Relaxed structures: P4/mmm TiAlN2(001) [rock salt (100)] on Fm-3m Au(100)

5 cells of TiAlN2(001) on 5 of Au(100), with [1-20] along [01-3]; the film is strained by −0.5% and −0.5% in the plane and +0.7% along its normal. The learned potential PET-MAD placed the film on the substrate, for up to three pairs of terminations. DFT then relaxed up to 6 Å on each side of the interface, with the rest of the substrate held and the rest of the film rigid, and the same atoms of each slab alone.

The interface (15 Al, 30 Au, 30 N and 15 Ti atoms), relaxed in r2SCAN+rVV10:
90
Lattice="2.9074 5.8147 0 -5.8147 2.9074 0 0 0 38.4" pbc="T T F"
Au -1.451 1.448 7.466
Au -4.358 4.355 7.466
Au -1.451 4.355 7.466
Au 1.456 4.355 7.466
Au -1.451 7.262 7.466
Au -2.906 2.9 9.503
Au 0.001 2.9 9.503
Au -2.906 5.807 9.503
Au 0.001 5.807 9.503
Au -2.906 8.715 9.503
Au -1.447 1.457 11.571
Au -4.354 4.364 11.571
Au -1.447 4.364 11.571
Au 1.46 4.364 11.571
Au -1.447 7.271 11.571
Au -5.801 2.908 13.623
Au -2.891 2.916 13.623
Au 0.006 2.91 13.623
Au -2.9 5.826 13.623
Au 0.011 5.82 13.608
Au -4.346 4.369 15.649
Au -1.452 1.46 15.67
Au -1.427 4.369 15.67
Au 1.467 4.381 15.671
Au -1.439 7.263 15.669
Au -5.805 2.921 17.742
Au -2.894 2.908 17.742
Au 0.024 2.922 17.743
Au -2.883 5.818 17.744
Au 0.015 5.824 17.789
Ti -4.319 4.364 19.903
Ti -2.581 2.046 20.301
Ti -0.238 3.777 20.309
Ti 2.086 5.536 20.309
Ti -1.998 6.1 20.302
N -0.531 1.734 20.52
N -4.594 2.336 20.519
N -2.289 4.088 20.518
N 0.045 5.819 20.498
N -4.041 6.393 20.519
Al -0.504 1.746 22.458
N -2.57 2.039 22.522
Al -4.604 2.363 22.457
N -0.251 3.783 22.523
Al -2.316 4.077 22.456
N 2.079 5.524 22.523
Al 0.043 5.819 22.485
N -1.991 6.112 22.522
Al -4.028 6.366 22.457
N -4.317 4.365 22.571
N -0.539 1.747 24.644
Ti -2.573 2.042 24.599
N -4.606 2.328 24.645
Ti -0.246 3.781 24.599
N -2.28 4.075 24.645
Ti -4.317 4.365 24.616
Ti 2.082 5.529 24.599
N 0.044 5.819 24.632
Ti -1.994 6.108 24.599
N -4.027 6.401 24.644
Al -0.537 1.748 26.721
N -2.572 2.039 26.721
Al -4.607 2.33 26.721
N -0.246 3.783 26.721
Al -2.282 4.074 26.721
N -4.317 4.365 26.721
N 2.079 5.528 26.721
Al 0.044 5.818 26.721
N -1.991 6.109 26.721
Al -4.026 6.4 26.721
N -0.538 1.747 28.808
Ti -2.573 2.038 28.812
N -4.608 2.329 28.808
Ti -0.247 3.782 28.812
N -2.282 4.073 28.808
Ti -4.318 4.364 28.812
Ti 2.079 5.526 28.812
N 0.044 5.817 28.808
Ti -1.992 6.108 28.812
N -4.027 6.399 28.808
Al -0.538 1.75 30.894
Al -4.608 2.332 30.894
Al -2.282 4.076 30.894
Al 0.044 5.821 30.894
Al -4.027 6.402 30.894
N -2.577 2.038 30.981
N -0.251 3.782 30.981
N -4.322 4.364 30.981
N 2.075 5.527 30.981
N -1.996 6.108 30.981

The strained slab of P4/mmm TiAlN2(001) [rock salt (100)] alone (15 Al, 30 N and 15 Ti atoms), relaxed in r2SCAN+rVV10:
60
Lattice="2.9074 5.8147 0 -5.8147 2.9074 0 0 0 24" pbc="T T F"
N -0.533 1.749 6.706
N -4.603 2.33 6.706
N -2.277 4.074 6.706
N 0.049 5.819 6.706
N -4.021 6.4 6.706
Ti -2.568 2.039 6.754
Ti -0.242 3.784 6.754
Ti -4.312 4.365 6.754
Ti 2.084 5.528 6.754
Ti -1.986 6.109 6.754
Al -0.533 1.749 8.799
N -2.568 2.039 8.788
Al -4.603 2.33 8.799
N -0.242 3.784 8.788
Al -2.277 4.075 8.799
N -4.312 4.365 8.788
N 2.084 5.528 8.788
Al 0.049 5.819 8.799
N -1.986 6.11 8.788
Al -4.021 6.4 8.799
N -0.533 1.749 10.889
Ti -2.568 2.039 10.896
N -4.603 2.33 10.889
Ti -0.242 3.784 10.896
N -2.277 4.074 10.889
Ti -4.312 4.365 10.896
Ti 2.084 5.528 10.896
N 0.049 5.819 10.889
Ti -1.986 6.11 10.896
N -4.021 6.4 10.889
Al -0.532 1.749 12.991
N -2.568 2.039 12.991
Al -4.603 2.33 12.991
N -0.242 3.784 12.991
Al -2.277 4.074 12.991
N -4.312 4.365 12.991
N 2.084 5.528 12.991
Al 0.049 5.819 12.991
N -1.986 6.11 12.991
Al -4.021 6.4 12.991
N -0.533 1.748 15.078
Ti -2.568 2.038 15.083
N -4.603 2.329 15.078
Ti -0.243 3.783 15.083
N -2.277 4.073 15.078
Ti -4.313 4.364 15.083
Ti 2.083 5.527 15.083
N 0.048 5.818 15.078
Ti -1.987 6.108 15.083
N -4.022 6.399 15.078
Al -0.533 1.751 17.164
Al -4.603 2.332 17.164
Al -2.277 4.077 17.164
Al 0.048 5.821 17.164
Al -4.022 6.403 17.164
N -2.573 2.038 17.252
N -0.247 3.783 17.252
N -4.317 4.364 17.252
N 2.079 5.527 17.252
N -1.991 6.109 17.252

The interface (15 Al, 30 Au, 30 N and 15 Ti atoms), relaxed in r2SCAN+rVV10:
90
Lattice="2.9074 5.8147 0 -5.8147 2.9074 0 0 0 38.4" pbc="T T F"
Au -1.451 1.448 7.475
Au -4.358 4.355 7.475
Au -1.451 4.355 7.475
Au 1.456 4.355 7.475
Au -1.451 7.262 7.475
Au -2.906 2.9 9.512
Au 0.001 2.9 9.512
Au -2.906 5.807 9.512
Au 0.001 5.807 9.512
Au -2.906 8.715 9.512
Au -1.447 1.457 11.58
Au -4.354 4.364 11.58
Au -1.447 4.364 11.58
Au 1.46 4.364 11.58
Au -1.447 7.271 11.58
Au 0.004 0.007 13.648
Au -2.913 2.916 13.622
Au 0.014 2.909 13.621
Au -2.897 5.833 13.632
Au 0.012 5.826 13.631
Au -1.444 4.37 15.633
Au -1.448 1.481 15.666
Au -4.343 4.378 15.673
Au 1.449 4.383 15.688
Au -1.449 7.268 15.694
Au 0.014 0.055 17.703
Au -2.836 2.891 17.768
Au 0.016 2.99 17.79
Au -2.93 5.765 17.769
Au -0.045 5.846 17.807
Al -1.645 2.612 20.15
Al 0.659 4.366 20.081
Al -1.081 6.67 20.128
Al 0.087 0.284 20.244
Al -3.399 4.926 20.204
N 0.4 2.304 20.512
N -3.71 2.887 20.506
N -1.367 4.627 20.535
N 0.977 6.418 20.522
N -3.125 6.981 20.506
Ti 0.373 2.33 22.52
Ti -3.684 2.895 22.52
Ti -1.359 4.646 22.51
Ti 0.952 6.382 22.512
Ti -3.112 6.966 22.513
N 0.088 0.284 22.652
N -1.655 2.607 22.678
N 0.673 4.355 22.692
N -3.402 4.932 22.657
N -1.079 6.68 22.677
Al 0.087 0.284 24.684
N 0.382 2.314 24.736
Al -1.656 2.609 24.692
N -3.694 2.901 24.735
Al 0.67 4.356 24.695
N -1.369 4.644 24.743
Al -3.4 4.935 24.688
N 0.963 6.392 24.74
Al -1.077 6.678 24.692
N -3.11 6.971 24.737
N 0.088 0.284 26.828
Ti 0.379 2.319 26.828
N -1.656 2.61 26.828
Ti -3.692 2.9 26.828
N 0.669 4.354 26.828
Ti -1.366 4.645 26.828
N -3.401 4.935 26.828
Ti 0.96 6.389 26.828
N -1.075 6.68 26.828
Ti -3.11 6.971 26.828
Al 0.087 0.283 28.914
N 0.378 2.318 28.914
Al -1.657 2.609 28.914
N -3.692 2.9 28.914
Al 0.669 4.354 28.914
N -1.367 4.644 28.914
Al -3.401 4.935 28.914
N 0.959 6.388 28.914
Al -1.075 6.68 28.914
N -3.111 6.97 28.914
Ti 0.372 2.315 30.928
Ti -3.698 2.897 30.928
Ti -1.372 4.641 30.928
Ti 0.954 6.386 30.928
Ti -3.117 6.967 30.928
N 0.082 0.281 30.98
N -1.662 2.607 30.98
N 0.663 4.351 30.98
N -3.407 4.933 30.98
N -1.081 6.677 30.98

The strained slab of P4/mmm TiAlN2(001) [rock salt (100)] alone (15 Al, 30 N and 15 Ti atoms), relaxed in r2SCAN+rVV10:
60
Lattice="2.9074 5.8147 0 -5.8147 2.9074 0 0 0 24" pbc="T T F"
N 0.38 2.325 6.719
N -3.69 2.907 6.719
N -1.364 4.651 6.719
N 0.962 6.395 6.719
N -3.109 6.977 6.719
Al 0.09 0.29 6.826
Al -1.655 2.616 6.826
Al 0.671 4.36 6.826
Al -3.399 4.942 6.826
Al -1.073 6.686 6.826
N 0.09 0.29 8.885
Ti 0.381 2.325 8.885
N -1.654 2.616 8.885
Ti -3.69 2.906 8.885
N 0.671 4.36 8.885
Ti -1.364 4.651 8.885
N -3.399 4.942 8.885
Ti 0.962 6.395 8.885
N -1.073 6.686 8.885
Ti -3.108 6.977 8.885
Al 0.09 0.29 10.987
N 0.381 2.325 11
Al -1.654 2.616 10.987
N -3.689 2.906 11
Al 0.672 4.36 10.987
N -1.363 4.651 11
Al -3.399 4.942 10.987
N 0.962 6.395 11
Al -1.073 6.686 10.987
N -3.108 6.977 11
N 0.09 0.29 13.097
Ti 0.381 2.325 13.097
N -1.654 2.616 13.097
Ti -3.689 2.907 13.097
N 0.672 4.36 13.097
Ti -1.363 4.651 13.097
N -3.398 4.942 13.097
Ti 0.963 6.395 13.097
N -1.072 6.686 13.097
Ti -3.108 6.977 13.097
Al 0.09 0.29 15.183
N 0.381 2.325 15.183
Al -1.654 2.616 15.183
N -3.69 2.906 15.183
Al 0.672 4.36 15.183
N -1.364 4.65 15.183
Al -3.399 4.942 15.183
N 0.962 6.395 15.183
Al -1.073 6.686 15.183
N -3.108 6.976 15.183
N 0.085 0.287 17.249
Ti 0.375 2.322 17.197
N -1.66 2.613 17.249
Ti -3.696 2.903 17.197
N 0.666 4.357 17.249
Ti -1.37 4.648 17.197
N -3.404 4.939 17.249
Ti 0.956 6.392 17.197
N -1.078 6.683 17.249
Ti -3.114 6.974 17.197
